Relaxed structures from a DFT study of Y on Nb's site at the coherent twin boundary on (112) in Nb (Im-3m)

They can include metastable forms and reference structures, such as a clean host or a free molecule. Learned potentials proposed many of the starting structures, and made any amorphous part.

A guest at one site (Nb155Y), relaxed in r2SCAN with the slip held:
156
Lattice="0 -9.3442 0 8.5832 4.6721 0 0 0 35.1298" pbc="T T T"
Nb 0.499 -7.008 0.627
Nb 3.353 -7.008 0.627
Nb 0.498 -2.336 0.626
Nb 3.365 -2.336 0.628
Nb 6.221 -2.336 0.642
Nb 6.213 2.336 0.634
Nb 2.407 -4.67 1.965
Nb 5.263 -4.676 1.983
Nb 8.132 -4.679 1.974
Nb 2.407 -0.002 1.965
Nb 5.263 0.004 1.983
Nb 8.132 0.007 1.974
Nb 1.441 -7.008 3.318
Nb 1.441 -2.336 3.311
Nb 4.318 -2.336 3.329
Nb 7.169 -2.336 3.32
Nb 4.305 2.336 3.32
Nb 7.157 2.336 3.32
Nb 0.479 -4.667 4.666
Nb 3.345 -4.674 4.667
Nb 6.207 -4.681 4.684
Nb 0.479 -0.005 4.666
Nb 3.345 0.002 4.667
Nb 6.207 0.009 4.684
Nb 2.403 -7.008 6.014
Nb 2.381 -2.336 5.989
Nb 5.236 -2.336 6.026
Nb 8.078 -2.336 5.963
Nb 5.23 2.336 6.027
Nb 8.077 2.336 6.01
Nb 1.465 -4.605 7.295
Nb 1.465 -0.067 7.295
Nb 4.288 -4.674 7.358
Nb 7.143 -4.674 7.363
Nb 4.288 0.001 7.358
Nb 7.143 0.002 7.363
Nb 0.591 -2.336 8.742
Nb 3.407 -2.336 8.717
Nb 6.17 -2.336 8.706
Y 0.589 -7.008 8.787
Nb 3.598 -7.008 8.8
Nb 6.362 2.336 8.771
Nb 4.889 -4.664 10.146
Nb 2.076 -4.624 10.138
Nb 2.076 -0.049 10.138
Nb 4.889 -0.008 10.146
Nb 7.697 -4.707 10.184
Nb 7.697 0.035 10.184
Nb 2.892 -7.008 11.534
Nb 2.873 -2.336 11.526
Nb 5.747 -2.336 11.515
Nb 5.728 2.336 11.53
Nb 8.579 2.336 11.531
Nb 0.01 -7.008 11.643
Nb 0.956 -4.662 12.863
Nb 3.814 -4.664 12.856
Nb 6.669 -4.677 12.861
Nb 0.956 -0.01 12.863
Nb 3.814 -0.008 12.856
Nb 6.669 0.005 12.861
Nb 1.932 -7.008 14.215
Nb 1.91 -2.336 14.207
Nb 4.779 -2.336 14.196
Nb 7.645 -2.336 14.227
Nb 4.782 2.336 14.198
Nb 7.635 2.336 14.209
Nb 5.737 -4.675 15.545
Nb 5.737 0.003 15.545
Nb 0.024 -4.666 15.558
Nb 2.88 -4.668 15.555
Nb 0.024 -0.006 15.558
Nb 2.88 -0.004 15.555
Nb 0.985 -7.008 16.909
Nb 3.834 -7.008 16.898
Nb 0.974 -2.336 16.911
Nb 3.84 -2.336 16.898
Nb 6.704 -2.336 16.89
Nb 6.691 2.336 16.904
Nb 4.786 -4.67 18.245
Nb 7.645 -4.673 18.244
Nb 4.786 -0.002 18.245
Nb 7.645 0.001 18.244
Nb 1.927 -4.671 18.252
Nb 1.927 -0.001 18.252
Nb 0.012 -7.008 19.585
Nb 2.873 -7.008 19.589
Nb 0.011 -2.336 19.589
Nb 2.878 -2.336 19.586
Nb 5.737 -2.336 19.586
Nb 5.732 2.336 19.586
Nb 0.97 -4.671 20.94
Nb 3.833 -4.671 20.937
Nb 6.693 -4.672 20.934
Nb 0.97 -0.001 20.94
Nb 3.833 -0.001 20.937
Nb 6.693 0 20.934
Nb 1.93 -7.008 22.289
Nb 1.932 -2.336 22.289
Nb 4.792 -2.336 22.287
Nb 7.652 -2.336 22.285
Nb 4.791 2.336 22.286
Nb 7.653 2.336 22.287
Nb 0.046 -4.672 23.625
Nb 2.908 -4.672 23.628
Nb 5.769 -4.672 23.625
Nb 0.046 0 23.625
Nb 2.908 0 23.628
Nb 5.769 0 23.625
Nb 0.993 -7.008 24.944
Nb 3.855 -7.008 24.947
Nb 0.993 -2.336 24.946
Nb 3.855 -2.336 24.947
Nb 6.716 -2.336 24.946
Nb 6.715 2.336 24.945
Nb 1.84 -4.673 26.324
Nb 4.701 -4.672 26.324
Nb 7.562 -4.672 26.324
Nb 1.84 0 26.324
Nb 4.701 0 26.324
Nb 7.562 0 26.324
Nb 0.412 -7.008 27.683
Nb 3.273 -7.008 27.682
Nb 0.414 -2.336 27.683
Nb 3.274 -2.336 27.683
Nb 6.134 -2.336 27.682
Nb 6.134 2.336 27.683
Nb 2.427 -4.672 29.059
Nb 5.289 -4.672 29.06
Nb 8.149 -4.672 29.06
Nb 2.427 0 29.059
Nb 5.289 0 29.06
Nb 8.149 0 29.06
Nb 1.482 -7.008 30.379
Nb 1.483 -2.336 30.379
Nb 4.344 -2.336 30.38
Nb 7.204 -2.336 30.384
Nb 4.344 2.336 30.38
Nb 7.205 2.336 30.382
Nb 0.505 -4.672 31.719
Nb 3.368 -4.672 31.719
Nb 6.228 -4.673 31.721
Nb 0.505 0 31.719
Nb 3.368 0 31.719
Nb 6.228 0.001 31.721
Nb 2.405 -7.008 33.064
Nb 2.41 -2.336 33.067
Nb 5.271 -2.336 33.069
Nb 8.126 -2.336 33.072
Nb 5.268 2.336 33.07
Nb 8.128 2.336 33.071
Nb 1.451 -4.67 34.416
Nb 4.311 -4.671 34.418
Nb 7.169 -4.673 34.423
Nb 1.451 -0.002 34.416
Nb 4.311 -0.001 34.418
Nb 7.169 0.001 34.423

A guest at one site (Nb155Y), relaxed in r2SCAN with the slip held:
156
Lattice="0 -9.3442 0 8.5832 4.6721 0 0 0 35.1298" pbc="T T T"
Nb 0.492 -7 0.628
Nb 3.347 -7.006 0.624
Nb 0.492 -2.344 0.628
Nb 3.347 -2.338 0.624
Nb 6.204 -2.332 0.632
Nb 6.204 2.332 0.632
Nb 2.39 -4.672 1.963
Nb 5.258 -4.672 1.969
Nb 8.118 -4.672 1.957
Nb 2.409 0 1.977
Nb 5.267 0 1.973
Nb 8.112 0 1.969
Nb 1.438 -7.004 3.328
Nb 4.302 -6.999 3.317
Nb 1.438 -2.341 3.328
Nb 4.302 -2.345 3.317
Nb 7.168 -2.33 3.325
Nb 7.168 2.33 3.325
Nb 0.459 0 4.579
Nb 0.477 -4.672 4.685
Nb 3.36 -4.672 4.67
Nb 6.211 -4.672 4.684
Nb 3.366 0 4.67
Nb 6.214 0 4.671
Nb 2.414 -6.92 5.997
Nb 2.414 -2.424 5.997
Nb 5.254 -2.347 6.027
Nb 8.103 -2.341 6.041
Nb 5.254 2.347 6.027
Nb 8.103 2.341 6.041
Nb 4.452 0 7.328
Nb 1.433 -4.672 7.378
Nb 4.305 -4.672 7.383
Nb 7.066 -4.672 7.377
Y 1.489 0 7.409
Nb 7.18 0 7.369
Nb 3.495 -6.986 8.774
Nb 3.495 -2.358 8.774
Nb 6.341 -2.352 8.763
Nb 6.341 2.352 8.763
Nb 0.606 -6.928 8.857
Nb 0.606 -2.416 8.857
Nb 4.887 -4.672 10.149
Nb 4.835 0 10.111
Nb 7.712 0 10.144
Nb 2.032 -4.672 10.169
Nb 7.729 -4.672 10.189
Nb 1.987 0 10.277
Nb 2.857 -7.002 11.534
Nb 2.857 -2.342 11.534
Nb 5.71 -2.326 11.519
Nb 8.582 -2.323 11.542
Nb 5.71 2.326 11.519
Nb 8.582 2.323 11.542
Nb 3.813 0 12.849
Nb 6.66 0 12.836
Nb 0.944 -4.672 12.871
Nb 3.81 -4.672 12.859
Nb 6.664 -4.672 12.854
Nb 0.944 0 12.879
Nb 1.93 -7.003 14.211
Nb 1.93 -2.341 14.211
Nb 4.786 -2.335 14.197
Nb 7.642 -2.327 14.192
Nb 4.786 2.335 14.197
Nb 7.642 2.327 14.192
Nb 5.745 -4.672 15.535
Nb 0.025 0 15.543
Nb 5.74 0 15.536
Nb 0.017 -4.672 15.554
Nb 2.883 -4.672 15.555
Nb 2.887 0 15.555
Nb 0.98 -7.008 16.9
Nb 3.843 -7.008 16.902
Nb 0.98 -2.337 16.9
Nb 3.843 -2.336 16.902
Nb 6.702 -2.337 16.892
Nb 6.702 2.337 16.892
Nb 1.93 -4.672 18.245
Nb 4.794 -4.672 18.237
Nb 7.652 -4.672 18.234
Nb 1.929 0 18.243
Nb 4.792 0 18.243
Nb 7.651 0 18.239
Nb 0.019 -7.008 19.579
Nb 2.882 -7.008 19.585
Nb 0.019 -2.336 19.579
Nb 2.882 -2.336 19.585
Nb 5.743 -2.336 19.578
Nb 5.743 2.336 19.578
Nb 0.979 -4.672 20.932
Nb 3.84 -4.672 20.933
Nb 6.7 -4.672 20.927
Nb 0.978 0 20.931
Nb 3.84 0 20.935
Nb 6.7 0 20.93
Nb 1.937 -7.008 22.282
Nb 1.937 -2.336 22.282
Nb 4.799 -2.336 22.283
Nb 7.659 -2.336 22.279
Nb 4.799 2.336 22.283
Nb 7.659 2.336 22.279
Nb 0.053 -4.672 23.62
Nb 2.913 -4.672 23.621
Nb 5.774 -4.672 23.621
Nb 0.052 0 23.62
Nb 2.913 0 23.621
Nb 5.776 0 23.622
Nb 0.997 -7.008 24.942
Nb 3.858 -7.008 24.942
Nb 0.997 -2.336 24.942
Nb 3.858 -2.336 24.942
Nb 6.72 -2.336 24.942
Nb 6.72 2.336 24.942
Nb 1.841 -4.672 26.319
Nb 4.704 -4.672 26.319
Nb 7.563 -4.672 26.317
Nb 1.839 0 26.319
Nb 4.702 0 26.319
Nb 7.563 0 26.319
Nb 0.405 -7.008 27.678
Nb 3.266 -7.008 27.677
Nb 0.405 -2.336 27.678
Nb 3.266 -2.336 27.677
Nb 6.128 -2.336 27.678
Nb 6.128 2.336 27.678
Nb 2.421 -4.672 29.055
Nb 5.279 -4.672 29.057
Nb 8.141 -4.672 29.058
Nb 2.42 0 29.055
Nb 5.281 0 29.056
Nb 8.143 0 29.056
Nb 1.473 -7.009 30.375
Nb 1.473 -2.336 30.375
Nb 4.334 -2.336 30.377
Nb 7.195 -2.336 30.378
Nb 4.334 2.336 30.377
Nb 7.195 2.336 30.378
Nb 0.494 -4.672 31.715
Nb 3.358 -4.672 31.717
Nb 6.219 -4.672 31.716
Nb 0.494 0 31.717
Nb 3.355 0 31.714
Nb 6.216 0 31.714
Nb 2.397 -7.008 33.064
Nb 2.397 -2.336 33.064
Nb 5.259 -2.337 33.064
Nb 8.119 -2.337 33.067
Nb 5.259 2.337 33.064
Nb 8.119 2.337 33.067
Nb 1.435 -4.672 34.411
Nb 4.302 -4.672 34.414
Nb 7.165 -4.672 34.427
Nb 1.443 0 34.418
Nb 4.297 0 34.421
Nb 7.155 0 34.414

A guest at one site (Nb155Y), relaxed in r2SCAN with the slip held:
156
Lattice="0 -9.3442 0 8.5832 4.6721 0 0 0 35.1298" pbc="T T T"
Nb 0.487 -7.008 0.608
Nb 3.362 -7.008 0.618
Nb 0.484 -2.336 0.621
Nb 3.34 -2.336 0.616
Nb 6.212 -2.336 0.629
Nb 6.22 2.336 0.628
Nb 2.395 -4.665 1.963
Nb 5.264 -4.663 1.971
Nb 8.125 -4.676 1.978
Nb 2.395 -0.007 1.963
Nb 5.264 -0.009 1.971
Nb 8.125 0.004 1.978
Nb 1.418 -7.008 3.227
Nb 1.433 -2.336 3.324
Nb 4.325 -2.336 3.317
Nb 7.177 -2.336 3.346
Nb 4.328 2.336 3.313
Nb 7.166 2.336 3.322
Nb 3.392 -4.584 4.637
Nb 3.392 -0.088 4.637
Nb 0.475 -4.664 4.688
Nb 6.223 -4.671 4.699
Nb 0.475 -0.009 4.688
Nb 6.223 -0.001 4.699
Nb 2.373 -2.336 6.048
Nb 5.35 2.336 6.044
Nb 8.112 2.336 6.031
Y 2.398 -7.008 6.059
Nb 5.228 -2.336 6.069
Nb 8.011 -2.336 6.085
Nb 4.307 -4.665 7.393
Nb 7.156 -4.662 7.391
Nb 1.405 -4.586 7.439
Nb 1.405 -0.086 7.439
Nb 4.307 -0.007 7.393
Nb 7.156 -0.011 7.391
Nb 0.578 -7.008 8.797
Nb 0.581 -2.336 8.797
Nb 3.465 -2.336 8.782
Nb 6.32 -2.336 8.798
Nb 6.348 2.336 8.782
Nb 3.547 -7.008 8.872
Nb 2.026 -4.668 10.153
Nb 4.888 -4.669 10.159
Nb 7.748 -4.675 10.156
Nb 2.026 -0.005 10.153
Nb 4.888 -0.003 10.159
Nb 7.748 0.002 10.156
Nb 0.006 -7.008 11.521
Nb 2.879 -7.008 11.533
Nb 2.859 -2.336 11.533
Nb 5.722 -2.336 11.528
Nb 5.733 2.336 11.53
Nb 0.007 -2.336 11.556
Nb 0.952 -4.673 12.855
Nb 3.814 -4.673 12.855
Nb 6.675 -4.671 12.854
Nb 0.952 0.001 12.855
Nb 3.814 0.001 12.855
Nb 6.675 -0.001 12.854
Nb 1.927 -7.008 14.192
Nb 1.928 -2.336 14.198
Nb 4.789 -2.336 14.191
Nb 7.648 -2.336 14.191
Nb 4.79 2.336 14.198
Nb 7.648 2.336 14.2
Nb 0.022 -4.674 15.544
Nb 2.882 -4.673 15.546
Nb 5.744 -4.67 15.544
Nb 0.022 0.002 15.544
Nb 2.882 0.001 15.546
Nb 5.744 -0.002 15.544
Nb 0.978 -7.008 16.893
Nb 3.838 -7.008 16.895
Nb 0.979 -2.336 16.897
Nb 3.838 -2.336 16.895
Nb 6.699 -2.336 16.895
Nb 6.701 2.336 16.895
Nb 1.926 -4.672 18.237
Nb 4.787 -4.672 18.237
Nb 7.648 -4.672 18.236
Nb 1.926 0 18.237
Nb 4.787 0 18.237
Nb 7.648 0 18.236
Nb 0.013 -7.008 19.578
Nb 2.874 -7.008 19.578
Nb 0.014 -2.336 19.578
Nb 2.875 -2.336 19.58
Nb 5.736 -2.336 19.578
Nb 5.735 2.336 19.579
Nb 0.971 -4.672 20.929
Nb 3.832 -4.672 20.929
Nb 6.693 -4.672 20.928
Nb 0.971 0 20.929
Nb 3.832 0 20.929
Nb 6.693 0 20.928
Nb 1.929 -7.008 22.278
Nb 1.93 -2.336 22.278
Nb 4.792 -2.336 22.278
Nb 7.652 -2.336 22.279
Nb 4.791 2.336 22.278
Nb 7.653 2.336 22.278
Nb 0.045 -4.672 23.618
Nb 2.906 -4.672 23.617
Nb 5.768 -4.673 23.617
Nb 0.045 0 23.618
Nb 2.906 0 23.617
Nb 5.768 0 23.617
Nb 0.991 -7.008 24.939
Nb 3.852 -7.008 24.938
Nb 0.992 -2.336 24.939
Nb 3.852 -2.336 24.938
Nb 6.713 -2.336 24.938
Nb 6.713 2.336 24.939
Nb 1.837 -4.673 26.316
Nb 4.698 -4.672 26.315
Nb 7.56 -4.672 26.316
Nb 1.837 0.001 26.316
Nb 4.698 0 26.315
Nb 7.56 0 26.316
Nb 0.407 -7.008 27.679
Nb 3.268 -7.008 27.673
Nb 0.408 -2.336 27.675
Nb 3.268 -2.336 27.673
Nb 6.129 -2.336 27.675
Nb 6.129 2.336 27.675
Nb 2.423 -4.673 29.051
Nb 5.285 -4.671 29.052
Nb 8.145 -4.672 29.054
Nb 2.423 0.001 29.051
Nb 5.285 -0.001 29.052
Nb 8.145 0 29.054
Nb 1.477 -7.008 30.376
Nb 1.475 -2.336 30.372
Nb 4.34 -2.336 30.372
Nb 7.202 -2.336 30.374
Nb 4.338 2.336 30.37
Nb 7.197 2.336 30.373
Nb 0.5 -4.673 31.714
Nb 3.363 -4.672 31.709
Nb 6.224 -4.671 31.711
Nb 0.5 0.001 31.714
Nb 3.363 -0.001 31.709
Nb 6.224 -0.001 31.711
Nb 2.409 -7.008 33.063
Nb 2.4 -2.336 33.053
Nb 5.266 -2.336 33.06
Nb 8.126 -2.336 33.077
Nb 5.264 2.336 33.065
Nb 8.118 2.336 33.062
Nb 1.448 -4.665 34.411
Nb 4.304 -4.67 34.406
Nb 7.16 -4.675 34.424
Nb 1.448 -0.007 34.411
Nb 4.304 -0.002 34.406
Nb 7.16 0.003 34.424

A guest at one site (Nb155Y), relaxed in r2SCAN with the slip held:
156
Lattice="0 -9.3442 0 8.5832 4.6721 0 0 0 35.1298" pbc="T T T"
Nb 0.478 -7.002 0.632
Nb 3.392 -6.915 0.586
Nb 3.392 -2.429 0.586
Nb 0.478 -2.343 0.632
Nb 6.226 -2.333 0.643
Nb 6.226 2.333 0.643
Nb 2.41 -4.672 2.006
Nb 5.265 -4.672 2.02
Nb 8.019 -4.672 2.002
Y 2.421 0 2.015
Nb 5.397 0 1.998
Nb 8.14 0 1.987
Nb 1.421 -6.915 3.428
Nb 1.421 -2.429 3.428
Nb 4.334 -2.345 3.381
Nb 7.172 -2.342 3.37
Nb 4.334 2.345 3.381
Nb 7.172 2.342 3.37
Nb 3.381 -4.672 4.741
Nb 6.231 -4.672 4.748
Nb 0.486 0 4.748
Nb 6.222 0 4.733
Nb 0.488 -4.672 4.754
Nb 3.395 0 4.845
Nb 2.395 -7 6.094
Nb 2.395 -2.344 6.094
Nb 5.254 -2.346 6.083
Nb 8.115 -2.331 6.088
Nb 5.254 2.346 6.083
Nb 8.115 2.331 6.088
Nb 1.451 -4.672 7.419
Nb 4.315 -4.672 7.415
Nb 7.165 -4.672 7.412
Nb 1.435 0 7.417
Nb 4.304 0 7.42
Nb 7.165 0 7.405
Nb 0.597 -7.007 8.796
Nb 3.455 -7.003 8.789
Nb 0.597 -2.338 8.796
Nb 3.455 -2.341 8.789
Nb 6.324 -2.338 8.781
Nb 6.324 2.338 8.781
Nb 4.891 -4.672 10.147
Nb 7.751 -4.672 10.147
Nb 4.884 0 10.138
Nb 7.746 0 10.147
Nb 2.024 -4.672 10.154
Nb 2.024 0 10.152
Nb 0.007 -7.008 11.526
Nb 2.868 -7.008 11.526
Nb 0.007 -2.337 11.526
Nb 2.868 -2.336 11.526
Nb 5.728 -2.336 11.522
Nb 5.728 2.336 11.522
Nb 0.952 -4.672 12.848
Nb 3.815 -4.672 12.847
Nb 6.673 -4.672 12.846
Nb 0.951 0 12.847
Nb 3.815 0 12.843
Nb 6.672 0 12.842
Nb 1.928 -7.008 14.185
Nb 1.928 -2.336 14.185
Nb 4.788 -2.336 14.184
Nb 7.648 -2.336 14.184
Nb 4.788 2.336 14.184
Nb 7.648 2.336 14.184
Nb 0.023 -4.672 15.535
Nb 2.885 -4.672 15.535
Nb 5.746 -4.672 15.535
Nb 0.023 0 15.534
Nb 2.885 0 15.534
Nb 5.745 0 15.532
Nb 0.98 -7.008 16.884
Nb 3.842 -7.009 16.884
Nb 0.98 -2.336 16.884
Nb 3.842 -2.336 16.884
Nb 6.703 -2.336 16.884
Nb 6.703 2.336 16.884
Nb 1.928 -4.672 18.226
Nb 4.789 -4.672 18.225
Nb 7.65 -4.672 18.226
Nb 1.928 0 18.225
Nb 4.789 0 18.225
Nb 7.65 0 18.225
Nb 0.015 -7.008 19.566
Nb 2.875 -7.009 19.567
Nb 0.015 -2.336 19.566
Nb 2.875 -2.335 19.567
Nb 5.737 -2.336 19.567
Nb 5.737 2.336 19.567
Nb 0.972 -4.672 20.916
Nb 3.833 -4.672 20.916
Nb 6.694 -4.672 20.917
Nb 0.972 0 20.918
Nb 3.833 0 20.917
Nb 6.694 0 20.916
Nb 1.93 -7.008 22.266
Nb 1.93 -2.336 22.266
Nb 4.791 -2.336 22.266
Nb 7.652 -2.336 22.266
Nb 4.791 2.336 22.266
Nb 7.652 2.336 22.266
Nb 0.044 -4.672 23.604
Nb 2.905 -4.672 23.604
Nb 5.766 -4.672 23.606
Nb 0.045 0 23.609
Nb 2.905 0 23.604
Nb 5.766 0 23.604
Nb 0.988 -7.008 24.926
Nb 3.849 -7.008 24.925
Nb 0.988 -2.336 24.926
Nb 3.849 -2.336 24.925
Nb 6.711 -2.338 24.927
Nb 6.711 2.338 24.927
Nb 1.83 -4.672 26.301
Nb 4.695 -4.672 26.303
Nb 7.561 -4.672 26.307
Nb 1.836 0 26.303
Nb 4.695 0 26.301
Nb 7.554 0 26.3
Nb 0.401 -7.007 27.663
Nb 3.264 -7.008 27.661
Nb 0.401 -2.337 27.663
Nb 3.264 -2.337 27.661
Nb 6.125 -2.336 27.66
Nb 6.125 2.336 27.66
Nb 2.418 -4.672 29.034
Nb 5.282 -4.672 29.038
Nb 2.42 0 29.04
Nb 5.276 0 29.041
Nb 8.136 0 29.039
Nb 8.138 -4.672 29.051
Nb 1.474 -7.002 30.36
Nb 1.474 -2.342 30.36
Nb 4.332 -2.337 30.356
Nb 7.188 -2.332 30.368
Nb 4.332 2.337 30.356
Nb 7.188 2.332 30.368
Nb 0.486 -4.672 31.697
Nb 3.345 -4.672 31.693
Nb 6.213 -4.672 31.704
Nb 0.488 0 31.685
Nb 3.363 0 31.697
Nb 6.22 0 31.701
Nb 2.388 -7.003 33.048
Nb 2.388 -2.341 33.048
Nb 5.254 -2.342 33.054
Nb 8.117 -2.33 33.059
Nb 5.254 2.342 33.054
Nb 8.117 2.33 33.059
Nb 1.405 0 34.311
Nb 1.424 -4.672 34.412
Nb 4.315 -4.672 34.4
Nb 7.162 -4.672 34.42
Nb 4.319 0 34.401
Nb 7.157 0 34.402

A guest at one site (Nb155Y), relaxed in r2SCAN with the slip held:
156
Lattice="0 -9.3442 0 8.5832 4.6721 0 0 0 35.1298" pbc="T T T"
Nb 6.23 2.336 0.638
Y 0.498 -7.008 0.657
Nb 3.477 -7.008 0.656
Nb 0.498 -2.336 0.657
Nb 3.349 -2.336 0.676
Nb 6.102 -2.336 0.658
Nb 2.433 -4.665 2.03
Nb 5.27 -4.667 2.015
Nb 2.433 -0.007 2.03
Nb 5.27 -0.005 2.015
Nb 8.102 -4.767 2.068
Nb 8.102 0.095 2.068
Nb 1.478 -2.336 3.388
Nb 4.329 -2.336 3.397
Nb 7.17 -2.336 3.391
Nb 4.325 2.336 3.377
Nb 7.172 2.336 3.4
Nb 1.498 -7.008 3.491
Nb 3.37 -4.665 4.74
Nb 6.234 -4.677 4.741
Nb 3.37 -0.008 4.74
Nb 6.234 0.005 4.741
Nb 0.513 -4.666 4.752
Nb 0.513 -0.006 4.752
Nb 2.398 -7.008 6.099
Nb 2.399 -2.336 6.091
Nb 5.249 -2.336 6.083
Nb 8.106 -2.336 6.091
Nb 5.256 2.336 6.081
Nb 8.124 2.336 6.098
Nb 1.442 -4.668 7.41
Nb 4.312 -4.669 7.399
Nb 7.167 -4.675 7.412
Nb 1.442 -0.005 7.41
Nb 4.312 -0.003 7.399
Nb 7.167 0.003 7.412
Nb 0.591 -7.008 8.786
Nb 3.455 -7.008 8.774
Nb 0.599 -2.336 8.793
Nb 3.463 -2.336 8.786
Nb 6.321 -2.336 8.778
Nb 6.316 2.336 8.787
Nb 2.026 -4.671 10.146
Nb 4.886 -4.67 10.141
Nb 7.748 -4.672 10.147
Nb 2.026 -0.001 10.146
Nb 4.886 -0.002 10.141
Nb 7.748 0 10.147
Nb 0.01 -7.008 11.522
Nb 2.87 -7.008 11.518
Nb 0.007 -2.336 11.526
Nb 2.869 -2.336 11.522
Nb 5.73 -2.336 11.521
Nb 5.729 2.336 11.52
Nb 0.951 -4.673 12.843
Nb 3.812 -4.672 12.841
Nb 6.673 -4.671 12.843
Nb 0.951 0 12.843
Nb 3.812 0 12.841
Nb 6.673 -0.001 12.843
Nb 1.927 -7.008 14.182
Nb 1.928 -2.336 14.182
Nb 4.787 -2.336 14.181
Nb 7.648 -2.336 14.182
Nb 4.787 2.336 14.18
Nb 7.648 2.336 14.183
Nb 0.024 -4.672 15.531
Nb 2.885 -4.672 15.531
Nb 5.746 -4.672 15.53
Nb 0.024 0 15.531
Nb 2.885 0 15.531
Nb 5.746 0 15.53
Nb 0.98 -7.008 16.88
Nb 3.842 -7.008 16.88
Nb 0.98 -2.336 16.881
Nb 3.842 -2.336 16.881
Nb 6.703 -2.336 16.881
Nb 6.703 2.336 16.881
Nb 1.928 -4.672 18.222
Nb 4.79 -4.672 18.222
Nb 7.651 -4.672 18.222
Nb 1.928 0 18.222
Nb 4.79 0 18.222
Nb 7.651 0 18.222
Nb 0.016 -7.008 19.563
Nb 2.876 -7.008 19.563
Nb 0.016 -2.336 19.563
Nb 2.877 -2.336 19.563
Nb 5.737 -2.336 19.564
Nb 5.737 2.336 19.563
Nb 0.972 -4.672 20.913
Nb 3.834 -4.672 20.914
Nb 6.694 -4.672 20.913
Nb 0.972 0 20.913
Nb 3.834 0 20.914
Nb 6.694 0 20.913
Nb 1.931 -7.008 22.262
Nb 1.931 -2.336 22.261
Nb 4.792 -2.336 22.264
Nb 7.652 -2.336 22.262
Nb 4.792 2.336 22.262
Nb 7.651 2.336 22.261
Nb 0.045 -4.673 23.601
Nb 2.906 -4.673 23.601
Nb 5.767 -4.672 23.603
Nb 0.045 0 23.601
Nb 2.906 0.001 23.601
Nb 5.767 0 23.603
Nb 0.986 -7.008 24.922
Nb 3.849 -7.008 24.923
Nb 0.989 -2.336 24.918
Nb 3.85 -2.336 24.924
Nb 6.709 -2.336 24.926
Nb 6.71 2.336 24.922
Nb 1.831 -4.672 26.297
Nb 4.693 -4.675 26.303
Nb 7.553 -4.673 26.298
Nb 1.831 0 26.297
Nb 4.693 0.002 26.303
Nb 7.553 0.001 26.298
Nb 0.405 -7.008 27.658
Nb 3.258 -7.008 27.666
Nb 0.397 -2.336 27.65
Nb 3.264 -2.336 27.657
Nb 6.124 -2.336 27.67
Nb 6.116 2.336 27.658
Nb 2.412 -4.669 29.031
Nb 5.267 -4.675 29.045
Nb 8.137 -4.677 29.034
Nb 2.412 -0.003 29.031
Nb 5.267 0.003 29.045
Nb 8.137 0.005 29.034
Nb 1.455 -2.336 30.346
Nb 7.181 -2.336 30.345
Nb 1.474 -7.008 30.352
Nb 4.323 -2.336 30.363
Nb 4.33 2.336 30.36
Nb 7.18 2.336 30.353
Nb 0.483 -4.666 31.692
Nb 3.345 -4.667 31.702
Nb 6.209 -4.68 31.704
Nb 0.483 -0.006 31.692
Nb 3.345 -0.005 31.702
Nb 6.209 0.008 31.704
Nb 2.407 -2.336 33.044
Nb 8.081 -2.336 32.952
Nb 5.25 2.336 33.047
Nb 2.409 -7.008 33.053
Nb 5.255 -2.336 33.067
Nb 8.101 2.336 33.056
Nb 4.309 -4.678 34.429
Nb 7.146 -4.679 34.414
Nb 1.477 -4.577 34.376
Nb 1.477 -0.095 34.376
Nb 4.309 0.005 34.429
Nb 7.146 0.007 34.414
